Relaxed structures from a DFT study of these cases:
- a 2-atom Ru cluster on TiN(111), with a full layer of O in the places of the next N
- a single Ru adatom on TiN(111), with a full layer of O in the places of the next N
- a 3-atom Ru cluster on TiN(111), with a full layer of O in the places of the next N
- a 4-atom Ru cluster on TiN(111), with a full layer of O in the places of the next N
- a 5-atom Ru cluster on TiN(111), with a full layer of O in the places of the next N
- a 6-atom Ru cluster on TiN(111), with a full layer of O in the places of the next N

They can include metastable forms and reference structures, such as a clean host or a free molecule. Learned potentials proposed many of the starting structures, and made any amorphous part.

A slab (N36O24Ru3Ti48, net moment 6.8 μB), relaxed in PBEsol with the first 48 atoms held:
111
Lattice="10.3475 0 0 -5.1737 8.9612 0 0 0 27.7" pbc="T T F"
O 1.725 0 2
O 6.898 0 2
O -0.862 1.494 2
O 4.311 1.494 2
O 1.725 2.987 2
O 6.898 2.987 2
O -0.862 4.481 2
O 4.311 4.481 2
O -3.449 5.974 2
O 1.725 5.974 2
O -0.862 7.468 2
O 4.311 7.468 2
Ti 3.449 0 2.95
Ti 8.623 0 2.95
Ti 0.862 1.494 2.95
Ti 6.036 1.494 2.95
Ti -1.725 2.987 2.95
Ti 3.449 2.987 2.95
Ti 0.862 4.481 2.95
Ti 6.036 4.481 2.95
Ti -1.725 5.974 2.95
Ti 3.449 5.974 2.95
Ti -4.312 7.468 2.95
Ti 0.862 7.468 2.95
N 0 0 4.17
N 5.174 0 4.17
N 2.587 1.494 4.17
N 7.761 1.494 4.17
N 0 2.987 4.17
N 5.174 2.987 4.17
N -2.587 4.481 4.17
N 2.587 4.481 4.17
N 0 5.974 4.17
N 5.174 5.974 4.17
N -2.587 7.468 4.17
N 2.587 7.468 4.17
Ti 1.725 0 5.389
Ti 6.898 0 5.389
Ti -0.862 1.494 5.389
Ti 4.311 1.494 5.389
Ti 1.725 2.987 5.389
Ti 6.898 2.987 5.389
Ti -0.862 4.481 5.389
Ti 4.311 4.481 5.389
Ti -3.449 5.974 5.389
Ti 1.725 5.974 5.389
Ti -0.862 7.468 5.389
Ti 4.311 7.468 5.389
N 3.451 0.002 6.596
N 0.861 1.494 6.592
N 6.041 1.494 6.596
N -1.724 2.989 6.594
N 3.451 2.986 6.596
N 0.861 4.477 6.594
N 6.038 4.483 6.596
N -1.727 5.978 6.594
N 3.447 5.971 6.594
N -4.313 7.471 6.594
N 0.864 7.466 6.596
N 3.449 8.96 6.594
Ti 0 0.008 7.802
Ti 5.179 0 7.791
Ti 2.58 1.494 7.8
Ti 7.771 1.494 7.805
Ti 0.001 2.98 7.802
Ti 5.179 2.987 7.791
Ti -2.583 4.485 7.803
Ti 2.584 4.476 7.797
Ti -0.003 5.969 7.792
Ti 5.171 5.98 7.793
Ti -2.59 7.473 7.798
Ti 2.591 7.464 7.803
N 1.732 -0.001 9.023
N 6.889 0.001 9.024
N -0.862 1.494 9.027
N 4.312 1.494 9.026
N 1.731 2.989 9.022
N 6.889 2.987 9.025
N -0.864 4.485 9.022
N 4.312 4.482 9.027
N -3.445 5.967 9.022
N 1.728 5.982 9.022
N -0.861 7.468 9.027
N 4.31 7.464 9.023
Ti 8.606 0.001 10.214
Ti 0.873 1.494 10.191
Ti 8.605 2.988 10.214
Ti 0.869 4.504 10.204
Ti 6.043 7.447 10.203
Ti 3.444 0.003 10.267
Ti 6.047 1.496 10.271
Ti 3.443 2.987 10.264
Ti 6.04 4.483 10.26
Ti -1.722 5.977 10.27
Ti 3.452 5.973 10.271
Ti 0.867 7.468 10.259
O 5.173 0.001 11.188
O 2.601 1.494 11.194
O 7.759 1.494 11.192
O 5.173 2.987 11.188
O -2.585 4.49 11.197
O 2.59 4.479 11.194
O -0.004 5.975 11.197
O 5.169 5.973 11.197
O -2.583 7.471 11.195
O 2.588 7.459 11.196
O -0.003 3.014 11.269
O 5.17 8.935 11.269
Ru 0.043 0.354 13.317
Ru 0.043 2.639 13.318
Ru 0.128 1.496 15.339

A slab (N36O24Ru4Ti48, net moment 5.8 μB), relaxed in r2SCAN+rVV10 with the first 48 atoms held:
112
Lattice="10.3475 0 0 -5.1737 8.9612 0 0 0 27.7" pbc="T T F"
O 1.725 0 2
O 6.898 0 2
O -0.862 1.494 2
O 4.311 1.494 2
O 1.725 2.987 2
O 6.898 2.987 2
O -0.862 4.481 2
O 4.311 4.481 2
O -3.449 5.974 2
O 1.725 5.974 2
O -0.862 7.468 2
O 4.311 7.468 2
Ti 3.449 0 2.95
Ti 8.623 0 2.95
Ti 0.862 1.494 2.95
Ti 6.036 1.494 2.95
Ti -1.725 2.987 2.95
Ti 3.449 2.987 2.95
Ti 0.862 4.481 2.95
Ti 6.036 4.481 2.95
Ti -1.725 5.974 2.95
Ti 3.449 5.974 2.95
Ti -4.312 7.468 2.95
Ti 0.862 7.468 2.95
N 0 0 4.17
N 5.174 0 4.17
N 2.587 1.494 4.17
N 7.761 1.494 4.17
N 0 2.987 4.17
N 5.174 2.987 4.17
N -2.587 4.481 4.17
N 2.587 4.481 4.17
N 0 5.974 4.17
N 5.174 5.974 4.17
N -2.587 7.468 4.17
N 2.587 7.468 4.17
Ti 1.725 0 5.389
Ti 6.898 0 5.389
Ti -0.862 1.494 5.389
Ti 4.311 1.494 5.389
Ti 1.725 2.987 5.389
Ti 6.898 2.987 5.389
Ti -0.862 4.481 5.389
Ti 4.311 4.481 5.389
Ti -3.449 5.974 5.389
Ti 1.725 5.974 5.389
Ti -0.862 7.468 5.389
Ti 4.311 7.468 5.389
N 3.455 0.001 6.609
N 8.623 0.001 6.608
N 0.865 1.492 6.614
N 6.037 1.498 6.613
N 3.45 2.989 6.614
N 8.62 2.989 6.614
N 0.86 4.476 6.611
N 6.034 4.487 6.61
N -1.724 5.976 6.614
N 3.447 5.975 6.613
N -4.309 7.471 6.613
N 0.864 7.466 6.612
Ti 5.183 0.002 7.831
Ti 10.335 0.001 7.834
Ti 2.592 1.489 7.828
Ti 7.768 1.485 7.832
Ti -0.004 2.983 7.831
Ti 5.178 2.995 7.826
Ti 2.58 4.484 7.828
Ti 7.754 4.482 7.828
Ti 0.006 5.97 7.826
Ti 5.17 5.983 7.833
Ti -2.583 7.476 7.829
Ti 2.593 7.479 7.835
N 1.731 0.002 9.058
N 6.899 0.002 9.058
N -0.86 1.499 9.061
N 4.299 1.494 9.061
N 1.73 2.998 9.061
N 6.897 2.994 9.057
N -0.856 4.49 9.062
N 4.318 4.473 9.063
N -3.443 5.965 9.063
N 1.723 5.969 9.058
N -0.874 7.47 9.061
N 4.314 7.466 9.061
Ti 8.626 0.004 10.217
Ti 6.013 1.5 10.247
Ti 0.839 7.468 10.248
Ti 3.46 0.005 10.338
Ti 0.88 1.516 10.255
Ti -1.71 3.013 10.259
Ti 3.455 2.993 10.314
Ti 0.864 4.481 10.333
Ti 6.037 4.494 10.336
Ti -1.721 5.98 10.312
Ti 3.461 5.959 10.256
Ti -4.296 7.455 10.254
O 5.178 0 11.246
O 2.591 1.489 11.249
O -0.001 2.982 11.246
O 5.172 5.978 11.247
O -2.582 7.473 11.248
O 0.052 0.001 11.326
O 7.732 1.528 11.311
O 5.18 2.993 11.251
O 2.58 4.481 11.253
O 7.754 4.477 11.252
O 0.004 5.967 11.252
O 2.558 7.435 11.312
Ru 9.844 0.006 13.307
Ru 7.862 1.254 13.354
Ru 2.692 7.711 13.355
Ru 8.376 0.003 15.326

A slab (N36O24Ru4Ti48, net moment 0.4 μB), relaxed in r2SCAN+rVV10 with the first 48 atoms held:
112
Lattice="10.3475 0 0 -5.1737 8.9612 0 0 0 27.7" pbc="T T F"
O 1.725 0 2
O 6.898 0 2
O -0.862 1.494 2
O 4.311 1.494 2
O 1.725 2.987 2
O 6.898 2.987 2
O -0.862 4.481 2
O 4.311 4.481 2
O -3.449 5.974 2
O 1.725 5.974 2
O -0.862 7.468 2
O 4.311 7.468 2
Ti 3.449 0 2.95
Ti 8.623 0 2.95
Ti 0.862 1.494 2.95
Ti 6.036 1.494 2.95
Ti -1.725 2.987 2.95
Ti 3.449 2.987 2.95
Ti 0.862 4.481 2.95
Ti 6.036 4.481 2.95
Ti -1.725 5.974 2.95
Ti 3.449 5.974 2.95
Ti -4.312 7.468 2.95
Ti 0.862 7.468 2.95
N 0 0 4.17
N 5.174 0 4.17
N 2.587 1.494 4.17
N 7.761 1.494 4.17
N 0 2.987 4.17
N 5.174 2.987 4.17
N -2.587 4.481 4.17
N 2.587 4.481 4.17
N 0 5.974 4.17
N 5.174 5.974 4.17
N -2.587 7.468 4.17
N 2.587 7.468 4.17
Ti 1.725 0 5.389
Ti 6.898 0 5.389
Ti -0.862 1.494 5.389
Ti 4.311 1.494 5.389
Ti 1.725 2.987 5.389
Ti 6.898 2.987 5.389
Ti -0.862 4.481 5.389
Ti 4.311 4.481 5.389
Ti -3.449 5.974 5.389
Ti 1.725 5.974 5.389
Ti -0.862 7.468 5.389
Ti 4.311 7.468 5.389
N 0.859 1.496 6.606
N 6.032 1.491 6.607
N 3.446 2.989 6.607
N 8.619 2.991 6.612
N 0.864 4.487 6.614
N 6.038 4.481 6.612
N -1.722 5.974 6.614
N 3.452 5.974 6.608
N -4.31 7.468 6.612
N 0.864 7.462 6.614
N -1.729 8.958 6.612
N 3.446 8.96 6.607
Ti 10.343 0.003 7.823
Ti 2.579 1.496 7.811
Ti 7.754 1.49 7.811
Ti -0.004 2.995 7.816
Ti 5.17 2.983 7.823
Ti -2.589 4.497 7.841
Ti 2.594 4.488 7.831
Ti -0.013 5.974 7.849
Ti 5.179 5.974 7.826
Ti -2.589 7.451 7.841
Ti 2.594 7.46 7.831
Ti -0.004 8.953 7.816
N 1.72 0.015 9.042
N 4.32 1.512 9.048
N 9.494 1.475 9.048
N 6.894 2.972 9.042
N 6.903 0.005 9.061
N 1.729 2.982 9.061
N -0.86 4.489 9.074
N 4.295 4.479 9.056
N -3.434 5.974 9.079
N 1.722 5.974 9.065
N -0.86 7.459 9.074
N 4.295 7.469 9.056
Ti 3.489 0.048 10.219
Ti -1.685 2.939 10.219
Ti 6.002 4.469 10.211
Ti 6.002 7.479 10.211
Ti 0.872 1.492 10.318
Ti 6.046 1.496 10.318
Ti 3.451 2.992 10.319
Ti 0.878 4.465 10.275
Ti -1.701 5.974 10.319
Ti 3.431 5.974 10.293
Ti 0.878 7.483 10.274
Ti 3.452 8.956 10.321
O 0.001 0.011 11.25
O 5.17 0.008 11.244
O 2.582 1.492 11.248
O 7.755 1.495 11.248
O -0.004 2.979 11.244
O 5.175 2.975 11.25
O 7.719 4.359 11.262
O 2.601 4.472 11.25
O 2.601 7.476 11.251
O -2.628 7.59 11.262
O 0.108 5.974 11.375
O 5.153 5.974 11.367
Ru -1.057 5.974 13.1
Ru 7.673 4.395 13.232
Ru 6.094 5.974 13.214
Ru -2.674 7.553 13.231

A slab (N36O24Ru4Ti48, net moment 10.1 μB), relaxed in r2SCAN+rVV10 with the first 48 atoms held:
112
Lattice="10.3475 0 0 -5.1737 8.9612 0 0 0 27.7" pbc="T T F"
O 1.725 0 2
O 6.898 0 2
O -0.862 1.494 2
O 4.311 1.494 2
O 1.725 2.987 2
O 6.898 2.987 2
O -0.862 4.481 2
O 4.311 4.481 2
O -3.449 5.974 2
O 1.725 5.974 2
O -0.862 7.468 2
O 4.311 7.468 2
Ti 3.449 0 2.95
Ti 8.623 0 2.95
Ti 0.862 1.494 2.95
Ti 6.036 1.494 2.95
Ti -1.725 2.987 2.95
Ti 3.449 2.987 2.95
Ti 0.862 4.481 2.95
Ti 6.036 4.481 2.95
Ti -1.725 5.974 2.95
Ti 3.449 5.974 2.95
Ti -4.312 7.468 2.95
Ti 0.862 7.468 2.95
N 0 0 4.17
N 5.174 0 4.17
N 2.587 1.494 4.17
N 7.761 1.494 4.17
N 0 2.987 4.17
N 5.174 2.987 4.17
N -2.587 4.481 4.17
N 2.587 4.481 4.17
N 0 5.974 4.17
N 5.174 5.974 4.17
N -2.587 7.468 4.17
N 2.587 7.468 4.17
Ti 1.725 0 5.389
Ti 6.898 0 5.389
Ti -0.862 1.494 5.389
Ti 4.311 1.494 5.389
Ti 1.725 2.987 5.389
Ti 6.898 2.987 5.389
Ti -0.862 4.481 5.389
Ti 4.311 4.481 5.389
Ti -3.449 5.974 5.389
Ti 1.725 5.974 5.389
Ti -0.862 7.468 5.389
Ti 4.311 7.468 5.389
N 8.622 0.003 6.61
N 0.861 1.491 6.611
N 6.036 1.498 6.61
N 3.446 2.986 6.61
N 8.62 2.99 6.61
N 0.862 4.478 6.61
N 6.034 4.485 6.611
N -1.721 5.976 6.61
N 3.448 5.973 6.61
N -4.309 7.468 6.61
N 0.866 7.468 6.611
N -1.721 8.96 6.61
Ti 5.181 0.002 7.82
Ti 2.583 1.488 7.82
Ti 7.759 1.497 7.832
Ti -0.003 2.981 7.82
Ti 5.17 2.995 7.821
Ti -2.59 4.489 7.82
Ti 2.586 4.48 7.833
Ti 0.008 5.975 7.82
Ti 5.168 5.985 7.832
Ti -2.583 7.469 7.832
Ti 2.599 7.468 7.832
Ti 5.169 8.953 7.832
N 1.733 0.005 9.057
N 6.89 0.006 9.056
N -0.862 1.503 9.057
N 4.312 1.494 9.066
N 1.729 2.995 9.061
N 6.903 2.98 9.061
N -0.862 4.481 9.066
N 4.312 4.472 9.057
N -3.44 5.97 9.057
N 1.717 5.97 9.057
N -0.871 7.468 9.06
N 4.312 7.469 9.061
Ti 8.617 0.015 10.228
Ti 3.442 5.962 10.228
Ti -4.295 7.469 10.227
Ti 3.446 0.002 10.318
Ti 0.879 1.522 10.255
Ti 6.04 1.492 10.319
Ti -1.722 2.985 10.317
Ti 3.452 2.994 10.314
Ti 0.867 4.486 10.317
Ti 6.051 4.455 10.253
Ti -1.728 5.977 10.319
Ti 0.834 7.469 10.252
O 5.175 0.004 11.247
O 2.589 1.49 11.247
O -0.004 2.988 11.248
O 5.171 2.986 11.248
O -2.584 4.484 11.247
O 0 5.971 11.247
O 0.014 0.024 11.305
O 7.758 1.499 11.254
O 2.583 4.476 11.254
O 5.187 5.95 11.305
O -2.581 7.468 11.253
O 2.559 7.468 11.303
Ru 5.041 6.229 13.371
Ru 2.866 7.471 13.373
Ru 5.04 8.71 13.371
Ru 4.301 7.467 15.355

A slab (N36O24Ru4Ti48, net moment 0.8 μB), relaxed in RPBE with the first 48 atoms held:
112
Lattice="10.3475 0 0 -5.1737 8.9612 0 0 0 27.7" pbc="T T F"
O 1.725 0 2
O 6.898 0 2
O -0.862 1.494 2
O 4.311 1.494 2
O 1.725 2.987 2
O 6.898 2.987 2
O -0.862 4.481 2
O 4.311 4.481 2
O -3.449 5.974 2
O 1.725 5.974 2
O -0.862 7.468 2
O 4.311 7.468 2
Ti 3.449 0 2.95
Ti 8.623 0 2.95
Ti 0.862 1.494 2.95
Ti 6.036 1.494 2.95
Ti -1.725 2.987 2.95
Ti 3.449 2.987 2.95
Ti 0.862 4.481 2.95
Ti 6.036 4.481 2.95
Ti -1.725 5.974 2.95
Ti 3.449 5.974 2.95
Ti -4.312 7.468 2.95
Ti 0.862 7.468 2.95
N 0 0 4.17
N 5.174 0 4.17
N 2.587 1.494 4.17
N 7.761 1.494 4.17
N 0 2.987 4.17
N 5.174 2.987 4.17
N -2.587 4.481 4.17
N 2.587 4.481 4.17
N 0 5.974 4.17
N 5.174 5.974 4.17
N -2.587 7.468 4.17
N 2.587 7.468 4.17
Ti 1.725 0 5.389
Ti 6.898 0 5.389
Ti -0.862 1.494 5.389
Ti 4.311 1.494 5.389
Ti 1.725 2.987 5.389
Ti 6.898 2.987 5.389
Ti -0.862 4.481 5.389
Ti 4.311 4.481 5.389
Ti -3.449 5.974 5.389
Ti 1.725 5.974 5.389
Ti -0.862 7.468 5.389
Ti 4.311 7.468 5.389
N 0.858 1.496 6.641
N 6.032 1.492 6.641
N 3.447 2.991 6.643
N 8.619 2.989 6.643
N 0.864 4.487 6.646
N 6.038 4.482 6.644
N -1.722 5.974 6.643
N 3.455 5.974 6.645
N -4.31 7.466 6.644
N 0.864 7.462 6.646
N -1.729 8.959 6.643
N 3.447 8.958 6.643
Ti 10.346 0 7.88
Ti 2.583 1.496 7.865
Ti 7.757 1.491 7.865
Ti -0.003 2.997 7.873
Ti 5.172 2.987 7.879
Ti -2.588 4.494 7.893
Ti 2.587 4.492 7.892
Ti -0.015 5.974 7.898
Ti 5.182 5.974 7.887
Ti -2.588 7.454 7.893
Ti 2.587 7.456 7.892
Ti -0.003 8.952 7.873
N 1.72 0.015 9.117
N 6.902 0 9.138
N 4.318 1.51 9.122
N 9.491 1.478 9.122
N 1.728 2.987 9.138
N 6.894 2.972 9.117
N -0.856 4.482 9.138
N 4.297 4.48 9.135
N -3.444 5.974 9.142
N 1.727 5.974 9.147
N -0.856 7.466 9.138
N 4.297 7.469 9.135
Ti 3.481 0.041 10.312
Ti -1.693 2.947 10.312
Ti 6.016 4.471 10.312
Ti -1.714 5.974 10.344
Ti 6.016 7.478 10.312
Ti 0.869 1.495 10.409
Ti 6.043 1.493 10.409
Ti 3.449 2.996 10.415
Ti 0.868 4.473 10.373
Ti 3.442 5.974 10.401
Ti 0.868 7.475 10.372
Ti 3.449 8.952 10.415
O 0.001 0.013 11.373
O 5.168 0.011 11.368
O 2.581 1.499 11.372
O 7.755 1.488 11.372
O -0.006 2.977 11.368
O 5.174 2.974 11.373
O 7.741 4.376 11.413
O 2.596 4.475 11.383
O 2.596 7.474 11.383
O -2.606 7.572 11.413
O 0.031 5.974 11.536
O 5.184 5.974 11.53
Ru 7.729 4.399 13.418
Ru -1.001 5.974 13.368
Ru 6.11 5.974 13.394
Ru -2.619 7.549 13.418

A slab (N36O24Ru4Ti48, net moment 0.9 μB), relaxed in PBEsol with the first 48 atoms held:
112
Lattice="10.3475 0 0 -5.1737 8.9612 0 0 0 27.7" pbc="T T F"
O 1.725 0 2
O 6.898 0 2
O -0.862 1.494 2
O 4.311 1.494 2
O 1.725 2.987 2
O 6.898 2.987 2
O -0.862 4.481 2
O 4.311 4.481 2
O -3.449 5.974 2
O 1.725 5.974 2
O -0.862 7.468 2
O 4.311 7.468 2
Ti 3.449 0 2.95
Ti 8.623 0 2.95
Ti 0.862 1.494 2.95
Ti 6.036 1.494 2.95
Ti -1.725 2.987 2.95
Ti 3.449 2.987 2.95
Ti 0.862 4.481 2.95
Ti 6.036 4.481 2.95
Ti -1.725 5.974 2.95
Ti 3.449 5.974 2.95
Ti -4.312 7.468 2.95
Ti 0.862 7.468 2.95
N 0 0 4.17
N 5.174 0 4.17
N 2.587 1.494 4.17
N 7.761 1.494 4.17
N 0 2.987 4.17
N 5.174 2.987 4.17
N -2.587 4.481 4.17
N 2.587 4.481 4.17
N 0 5.974 4.17
N 5.174 5.974 4.17
N -2.587 7.468 4.17
N 2.587 7.468 4.17
Ti 1.725 0 5.389
Ti 6.898 0 5.389
Ti -0.862 1.494 5.389
Ti 4.311 1.494 5.389
Ti 1.725 2.987 5.389
Ti 6.898 2.987 5.389
Ti -0.862 4.481 5.389
Ti 4.311 4.481 5.389
Ti -3.449 5.974 5.389
Ti 1.725 5.974 5.389
Ti -0.862 7.468 5.389
Ti 4.311 7.468 5.389
N 0.859 1.495 6.594
N 6.032 1.492 6.594
N 3.446 2.991 6.595
N 8.619 2.991 6.597
N 0.863 4.488 6.6
N 6.039 4.483 6.6
N -1.723 5.974 6.601
N 3.454 5.974 6.596
N -4.309 7.465 6.6
N 0.863 7.461 6.6
N -1.729 8.957 6.597
N 3.446 8.958 6.594
Ti 10.344 0 7.8
Ti 2.583 1.497 7.787
Ti 7.757 1.49 7.787
Ti -0.003 2.996 7.794
Ti 5.17 2.987 7.8
Ti -2.588 4.495 7.821
Ti 2.589 4.49 7.812
Ti -0.015 5.974 7.826
Ti 5.178 5.974 7.808
Ti -2.588 7.453 7.821
Ti 2.589 7.458 7.812
Ti -0.003 8.953 7.794
N 1.72 0.015 9.008
N 6.903 0.005 9.026
N 4.321 1.515 9.011
N 9.495 1.473 9.011
N 1.73 2.983 9.026
N 6.894 2.972 9.008
N -0.859 4.487 9.039
N 4.293 4.481 9.023
N -3.436 5.974 9.048
N 1.725 5.974 9.033
N -0.859 7.462 9.039
N 4.293 7.468 9.023
Ti 3.495 0.056 10.176
Ti -1.679 2.932 10.176
Ti 0.875 4.462 10.229
Ti 6.003 4.467 10.174
Ti 0.875 7.487 10.229
Ti 6.002 7.481 10.174
Ti 0.874 1.49 10.267
Ti 6.048 1.498 10.267
Ti 3.45 2.996 10.273
Ti -1.703 5.974 10.254
Ti 3.43 5.974 10.256
Ti 3.45 8.953 10.273
O 0.001 0.012 11.206
O 5.173 0.015 11.201
O 2.584 1.497 11.203
O 7.757 1.491 11.203
O -0.001 2.972 11.201
O 5.175 2.975 11.206
O 7.726 4.347 11.216
O 2.596 4.471 11.208
O 2.596 7.477 11.208
O -2.622 7.601 11.216
O 0.094 5.974 11.36
O 5.142 5.974 11.352
Ru -1.034 5.974 13.032
Ru 6.124 5.974 13.114
Ru 7.712 4.419 13.158
Ru -2.635 7.529 13.158

A slab (N36O24Ru4Ti48, net moment 8 μB), relaxed in RPBE with the first 48 atoms held:
112
Lattice="10.3475 0 0 -5.1737 8.9612 0 0 0 27.7" pbc="T T F"
O 1.725 0 2
O 6.898 0 2
O -0.862 1.494 2
O 4.311 1.494 2
O 1.725 2.987 2
O 6.898 2.987 2
O -0.862 4.481 2
O 4.311 4.481 2
O -3.449 5.974 2
O 1.725 5.974 2
O -0.862 7.468 2
O 4.311 7.468 2
Ti 3.449 0 2.95
Ti 8.623 0 2.95
Ti 0.862 1.494 2.95
Ti 6.036 1.494 2.95
Ti -1.725 2.987 2.95
Ti 3.449 2.987 2.95
Ti 0.862 4.481 2.95
Ti 6.036 4.481 2.95
Ti -1.725 5.974 2.95
Ti 3.449 5.974 2.95
Ti -4.312 7.468 2.95
Ti 0.862 7.468 2.95
N 0 0 4.17
N 5.174 0 4.17
N 2.587 1.494 4.17
N 7.761 1.494 4.17
N 0 2.987 4.17
N 5.174 2.987 4.17
N -2.587 4.481 4.17
N 2.587 4.481 4.17
N 0 5.974 4.17
N 5.174 5.974 4.17
N -2.587 7.468 4.17
N 2.587 7.468 4.17
Ti 1.725 0 5.389
Ti 6.898 0 5.389
Ti -0.862 1.494 5.389
Ti 4.311 1.494 5.389
Ti 1.725 2.987 5.389
Ti 6.898 2.987 5.389
Ti -0.862 4.481 5.389
Ti 4.311 4.481 5.389
Ti -3.449 5.974 5.389
Ti 1.725 5.974 5.389
Ti -0.862 7.468 5.389
Ti 4.311 7.468 5.389
N 8.622 0.001 6.642
N 0.86 1.489 6.643
N 6.036 1.498 6.643
N 3.446 2.986 6.643
N 8.62 2.989 6.643
N 0.863 4.477 6.643
N 6.033 4.486 6.643
N -1.722 5.976 6.643
N 3.449 5.973 6.642
N -4.31 7.468 6.642
N 0.868 7.468 6.643
N -1.722 8.959 6.643
Ti 5.181 0.001 7.874
Ti 2.583 1.487 7.874
Ti 7.76 1.494 7.887
Ti -0.003 2.981 7.874
Ti 5.17 2.994 7.874
Ti -2.591 4.487 7.874
Ti 2.587 4.481 7.887
Ti 0.007 5.974 7.874
Ti 5.167 5.985 7.887
Ti -2.586 7.468 7.886
Ti 2.599 7.468 7.886
Ti 5.168 8.951 7.886
N 1.732 0.005 9.13
N 6.891 0.005 9.13
N -0.862 1.502 9.13
N 4.312 1.494 9.138
N 1.728 2.994 9.133
N 6.902 2.981 9.133
N -0.862 4.481 9.138
N 4.311 4.473 9.13
N -3.441 5.971 9.13
N 1.717 5.97 9.13
N -0.869 7.468 9.133
N 4.311 7.468 9.137
Ti 8.617 0.013 10.321
Ti 0.877 1.519 10.346
Ti 6.05 4.457 10.345
Ti 3.443 5.963 10.322
Ti -4.297 7.469 10.32
Ti 0.836 7.469 10.344
Ti 3.446 0.001 10.406
Ti 6.039 1.492 10.407
Ti -1.722 2.985 10.405
Ti 3.451 2.992 10.403
Ti 0.866 4.485 10.405
Ti -1.728 5.976 10.407
O 5.175 0.004 11.371
O 2.589 1.49 11.372
O 7.756 1.501 11.375
O -0.004 2.988 11.372
O 5.171 2.986 11.372
O -2.584 4.484 11.371
O 2.582 4.474 11.375
O 0.001 5.971 11.371
O -2.578 7.468 11.374
O 0.012 0.021 11.457
O 5.186 5.954 11.457
O 2.562 7.468 11.456
Ru 5.045 6.22 13.541
Ru 2.854 7.471 13.544
Ru 5.044 8.718 13.541
Ru 4.297 7.467 15.491

A slab (N36O24Ru4Ti48, net moment 2.9 μB), relaxed in PBEsol with the first 48 atoms held:
112
Lattice="10.3475 0 0 -5.1737 8.9612 0 0 0 27.7" pbc="T T F"
O 1.725 0 2
O 6.898 0 2
O -0.862 1.494 2
O 4.311 1.494 2
O 1.725 2.987 2
O 6.898 2.987 2
O -0.862 4.481 2
O 4.311 4.481 2
O -3.449 5.974 2
O 1.725 5.974 2
O -0.862 7.468 2
O 4.311 7.468 2
Ti 3.449 0 2.95
Ti 8.623 0 2.95
Ti 0.862 1.494 2.95
Ti 6.036 1.494 2.95
Ti -1.725 2.987 2.95
Ti 3.449 2.987 2.95
Ti 0.862 4.481 2.95
Ti 6.036 4.481 2.95
Ti -1.725 5.974 2.95
Ti 3.449 5.974 2.95
Ti -4.312 7.468 2.95
Ti 0.862 7.468 2.95
N 0 0 4.17
N 5.174 0 4.17
N 2.587 1.494 4.17
N 7.761 1.494 4.17
N 0 2.987 4.17
N 5.174 2.987 4.17
N -2.587 4.481 4.17
N 2.587 4.481 4.17
N 0 5.974 4.17
N 5.174 5.974 4.17
N -2.587 7.468 4.17
N 2.587 7.468 4.17
Ti 1.725 0 5.389
Ti 6.898 0 5.389
Ti -0.862 1.494 5.389
Ti 4.311 1.494 5.389
Ti 1.725 2.987 5.389
Ti 6.898 2.987 5.389
Ti -0.862 4.481 5.389
Ti 4.311 4.481 5.389
Ti -3.449 5.974 5.389
Ti 1.725 5.974 5.389
Ti -0.862 7.468 5.389
Ti 4.311 7.468 5.389
N 0.858 1.488 6.597
N 6.038 1.494 6.591
N -1.726 2.989 6.594
N 3.446 2.987 6.596
N 0.865 4.481 6.591
N 6.034 4.488 6.599
N -1.729 5.976 6.587
N 3.451 5.975 6.601
N 0.87 7.467 6.594
N 6.032 7.467 6.599
N -1.731 8.96 6.587
N 3.45 8.959 6.599
Ti 5.164 0.008 7.768
Ti 2.582 1.486 7.792
Ti 7.758 1.496 7.799
Ti 0.003 2.992 7.781
Ti 5.177 2.985 7.779
Ti -2.583 4.487 7.794
Ti 2.582 4.482 7.805
Ti -0.007 5.969 7.774
Ti 5.162 5.986 7.828
Ti -2.584 7.466 7.811
Ti 2.6 7.466 7.821
Ti 5.164 8.95 7.823
N 1.727 0.004 9.027
N 6.9 0.016 9.01
N 4.315 1.494 9.019
N 9.482 1.492 9.029
N 1.733 2.997 9.013
N 6.907 2.974 9.014
N -0.858 4.483 9.022
N 4.309 4.485 9.035
N -3.442 5.971 9.026
N 1.735 5.964 9.02
N -0.897 7.468 8.996
N 4.303 7.461 9.069
Ti 0.765 7.472 10.125
Ti 0.897 1.542 10.208
Ti 6.075 4.433 10.2
Ti 0.859 4.494 10.244
Ti -4.28 7.472 10.196
Ti 3.434 0.011 10.267
Ti 6.042 1.475 10.258
Ti -1.707 2.972 10.253
Ti 3.468 3.002 10.252
Ti -1.735 5.966 10.269
Ti 3.48 5.965 10.313
Ti 3.476 8.952 10.286
O 5.167 0.003 11.189
O 2.602 1.503 11.189
O 7.756 1.514 11.217
O 0.004 2.994 11.192
O 5.18 2.974 11.188
O 2.571 4.447 11.21
O -2.564 4.469 11.19
O 0.018 5.981 11.216
O -2.559 7.468 11.203
O 2.421 7.497 11.172
O 0.067 0.095 11.284
O 5.269 5.877 11.281
Ru 4.37 6.389 12.981
Ru 4.219 8.62 13.006
Ru 2.092 7.228 13.113
Ru 3.144 7.771 14.938
